Relaxed structures from a DFT study of RuAl (Pm-3m); in shear on (112) along [-1-11]

They can include metastable forms, forms that only their symmetry keeps from distorting, and reference structures, such as a clean host or a free molecule. Many lattices were held, and may come from another functional.

The crystal (RuAl), relaxed in r2SCAN with its shear strain held at 1.4% and its other strains free:
{"group": "C2/m", "cell": {"a": 4.19, "b": 4.211, "c": 3.003, "beta": 90.19}, "sites": [["Al", "2d", 0, 0.5, 0.5], ["Ru", "2a", 0, 0, 0]]}

The crystal (RuAl), relaxed in r2SCAN with its shear strain held at 3.5% and its other strains free:
{"group": "C2/m", "cell": {"a": 4.151, "b": 4.203, "c": 3.038, "beta": 90.44}, "sites": [["Al", "2d", 0, 0.5, 0.5], ["Ru", "2a", 0, 0, 0]]}

The crystal (RuAl), relaxed in r2SCAN with its shear strain held at 7% and its other strains free:
{"group": "C2/m", "cell": {"a": 4.088, "b": 4.192, "c": 3.098, "beta": 90.72}, "sites": [["Al", "2d", 0, 0.5, 0.5], ["Ru", "2a", 0, 0, 0]]}

The crystal (RuAl), relaxed in r2SCAN with its shear strain held at 10.5% and its other strains free:
{"group": "C2/m", "cell": {"a": 4.027, "b": 4.184, "c": 3.16, "beta": 90.91}, "sites": [["Al", "2d", 0, 0.5, 0.5], ["Ru", "2a", 0, 0, 0]]}

The crystal (RuAl), relaxed in r2SCAN with its shear strain held at 14% and its other strains free:
{"group": "C2/m", "cell": {"a": 3.966, "b": 4.176, "c": 3.224, "beta": 90.96}, "sites": [["Al", "2d", 0, 0.5, 0.5], ["Ru", "2a", 0, 0, 0]]}

The crystal (RuAl), relaxed in r2SCAN with its shear strain held at 17.5% and its other strains free:
{"group": "C2/m", "cell": {"a": 3.906, "b": 4.174, "c": 3.288, "beta": 90.94}, "sites": [["Al", "2d", 0, 0.5, 0.5], ["Ru", "2a", 0, 0, 0]]}

The crystal (RuAl), relaxed in r2SCAN with its shear strain held at 21% and its other strains free:
{"group": "C2/m", "cell": {"a": 3.846, "b": 4.176, "c": 3.353, "beta": 90.83}, "sites": [["Al", "2d", 0, 0.5, 0.5], ["Ru", "2a", 0, 0, 0]]}

The crystal (RuAl), relaxed in r2SCAN with its shear strain held at 28% and its other strains free:
{"group": "C2/m", "cell": {"a": 3.741, "b": 4.159, "c": 3.493, "beta": 90.41}, "sites": [["Al", "2d", 0, 0.5, 0.5], ["Ru", "2a", 0, 0, 0]]}

The crystal (RuAl), relaxed in r2SCAN with its shear strain held at 26.25% and its other strains free:
{"group": "C2/m", "cell": {"a": 3.762, "b": 4.173, "c": 3.454, "beta": 90.54}, "sites": [["Al", "2d", 0, 0.5, 0.5], ["Ru", "2a", 0, 0, 0]]}

The crystal (RuAl), relaxed in r2SCAN with its shear strain held at 25.38% and its other strains free:
{"group": "C2/m", "cell": {"a": 3.772, "b": 4.18, "c": 3.435, "beta": 90.61}, "sites": [["Al", "2d", 0, 0.5, 0.5], ["Ru", "2a", 0, 0, 0]]}

The crystal (RuAl), relaxed in r2SCAN with its shear strain held at 24.5% and its other strains free:
{"group": "C2/m", "cell": {"a": 3.786, "b": 4.182, "c": 3.417, "beta": 90.67}, "sites": [["Al", "2d", 0, 0.5, 0.5], ["Ru", "2a", 0, 0, 0]]}

The crystal (RuAl), relaxed in PBEsol with its shear strain held at 1.4% and its other strains free:
{"group": "C2/m", "cell": {"a": 4.184, "b": 4.204, "c": 2.999, "beta": 90.18}, "sites": [["Al", "2d", 0, 0.5, 0.5], ["Ru", "2a", 0, 0, 0]]}

The crystal (RuAl), relaxed in PBEsol with its shear strain held at 3.5% and its other strains free:
{"group": "C2/m", "cell": {"a": 4.146, "b": 4.196, "c": 3.034, "beta": 90.42}, "sites": [["Al", "2d", 0, 0.5, 0.5], ["Ru", "2a", 0, 0, 0]]}

The crystal (RuAl), relaxed in PBEsol with its shear strain held at 7% and its other strains free:
{"group": "C2/m", "cell": {"a": 4.084, "b": 4.184, "c": 3.095, "beta": 90.69}, "sites": [["Al", "2d", 0, 0.5, 0.5], ["Ru", "2a", 0, 0, 0]]}

The crystal (RuAl), relaxed in PBEsol with its shear strain held at 10.5% and its other strains free:
{"group": "C2/m", "cell": {"a": 4.023, "b": 4.173, "c": 3.157, "beta": 90.86}, "sites": [["Al", "2d", 0, 0.5, 0.5], ["Ru", "2a", 0, 0, 0]]}

The crystal (RuAl), relaxed in PBEsol with its shear strain held at 14% and its other strains free:
{"group": "C2/m", "cell": {"a": 3.964, "b": 4.163, "c": 3.222, "beta": 90.91}, "sites": [["Al", "2d", 0, 0.5, 0.5], ["Ru", "2a", 0, 0, 0]]}

The crystal (RuAl), relaxed in PBEsol with its shear strain held at 17.5% and its other strains free:
{"group": "C2/m", "cell": {"a": 3.906, "b": 4.157, "c": 3.288, "beta": 90.89}, "sites": [["Al", "2d", 0, 0.5, 0.5], ["Ru", "2a", 0, 0, 0]]}

The crystal (RuAl), relaxed in PBEsol with its shear strain held at 21% and its other strains free:
{"group": "C2/m", "cell": {"a": 3.847, "b": 4.156, "c": 3.353, "beta": 90.81}, "sites": [["Al", "2d", 0, 0.5, 0.5], ["Ru", "2a", 0, 0, 0]]}

The crystal (RuAl), relaxed in PBEsol with its shear strain held at 24.5% and its other strains free:
{"group": "C2/m", "cell": {"a": 3.796, "b": 4.143, "c": 3.425, "beta": 90.6}, "sites": [["Al", "2d", 0, 0.5, 0.5], ["Ru", "2a", 0, 0, 0]]}

The crystal (RuAl), relaxed in PBEsol with its shear strain held at 28% and its other strains free:
{"group": "C2/m", "cell": {"a": 3.756, "b": 4.114, "c": 3.503, "beta": 90.36}, "sites": [["Al", "2d", 0, 0.5, 0.5], ["Ru", "2a", 0, 0, 0]]}

The crystal (RuAl), relaxed in PBEsol with its shear strain held at 22.19% and its other strains free:
{"group": "C2/m", "cell": {"a": 3.827, "b": 4.155, "c": 3.376, "beta": 90.75}, "sites": [["Al", "2d", 0, 0.5, 0.5], ["Ru", "2a", 0, 0, 0]]}

The crystal (RuAl), relaxed in RPBE with its shear strain held at 1.4% and its other strains free:
{"group": "C2/m", "cell": {"a": 4.245, "b": 4.266, "c": 3.043, "beta": 90.19}, "sites": [["Al", "2d", 0, 0.5, 0.5], ["Ru", "2a", 0, 0, 0]]}

The crystal (RuAl), relaxed in RPBE with its shear strain held at 3.5% and its other strains free:
{"group": "C2/m", "cell": {"a": 4.207, "b": 4.258, "c": 3.078, "beta": 90.42}, "sites": [["Al", "2d", 0, 0.5, 0.5], ["Ru", "2a", 0, 0, 0]]}

The crystal (RuAl), relaxed in RPBE with its shear strain held at 7% and its other strains free:
{"group": "C2/m", "cell": {"a": 4.143, "b": 4.246, "c": 3.14, "beta": 90.71}, "sites": [["Al", "2d", 0, 0.5, 0.5], ["Ru", "2a", 0, 0, 0]]}

The crystal (RuAl), relaxed in RPBE with its shear strain held at 10.5% and its other strains free:
{"group": "C2/m", "cell": {"a": 4.081, "b": 4.235, "c": 3.203, "beta": 90.88}, "sites": [["Al", "2d", 0, 0.5, 0.5], ["Ru", "2a", 0, 0, 0]]}

The crystal (RuAl), relaxed in RPBE with its shear strain held at 14% and its other strains free:
{"group": "C2/m", "cell": {"a": 4.021, "b": 4.227, "c": 3.269, "beta": 90.93}, "sites": [["Al", "2d", 0, 0.5, 0.5], ["Ru", "2a", 0, 0, 0]]}

The crystal (RuAl), relaxed in RPBE with its shear strain held at 17.5% and its other strains free:
{"group": "C2/m", "cell": {"a": 3.962, "b": 4.222, "c": 3.335, "beta": 90.91}, "sites": [["Al", "2d", 0, 0.5, 0.5], ["Ru", "2a", 0, 0, 0]]}

The crystal (RuAl), relaxed in RPBE with its shear strain held at 21% and its other strains free:
{"group": "C2/m", "cell": {"a": 3.902, "b": 4.222, "c": 3.401, "beta": 90.82}, "sites": [["Al", "2d", 0, 0.5, 0.5], ["Ru", "2a", 0, 0, 0]]}

The crystal (RuAl), relaxed in RPBE with its shear strain held at 24.5% and its other strains free:
{"group": "C2/m", "cell": {"a": 3.848, "b": 4.212, "c": 3.472, "beta": 90.62}, "sites": [["Al", "2d", 0, 0.5, 0.5], ["Ru", "2a", 0, 0, 0]]}

The crystal (RuAl), relaxed in RPBE with its shear strain held at 28% and its other strains free:
{"group": "C2/m", "cell": {"a": 3.807, "b": 4.182, "c": 3.551, "beta": 90.38}, "sites": [["Al", "2d", 0, 0.5, 0.5], ["Ru", "2a", 0, 0, 0]]}

The crystal (RuAl), relaxed in RPBE with its shear strain held at 22.54% and its other strains free:
{"group": "C2/m", "cell": {"a": 3.876, "b": 4.221, "c": 3.43, "beta": 90.75}, "sites": [["Al", "2d", 0, 0.5, 0.5], ["Ru", "2a", 0, 0, 0]]}
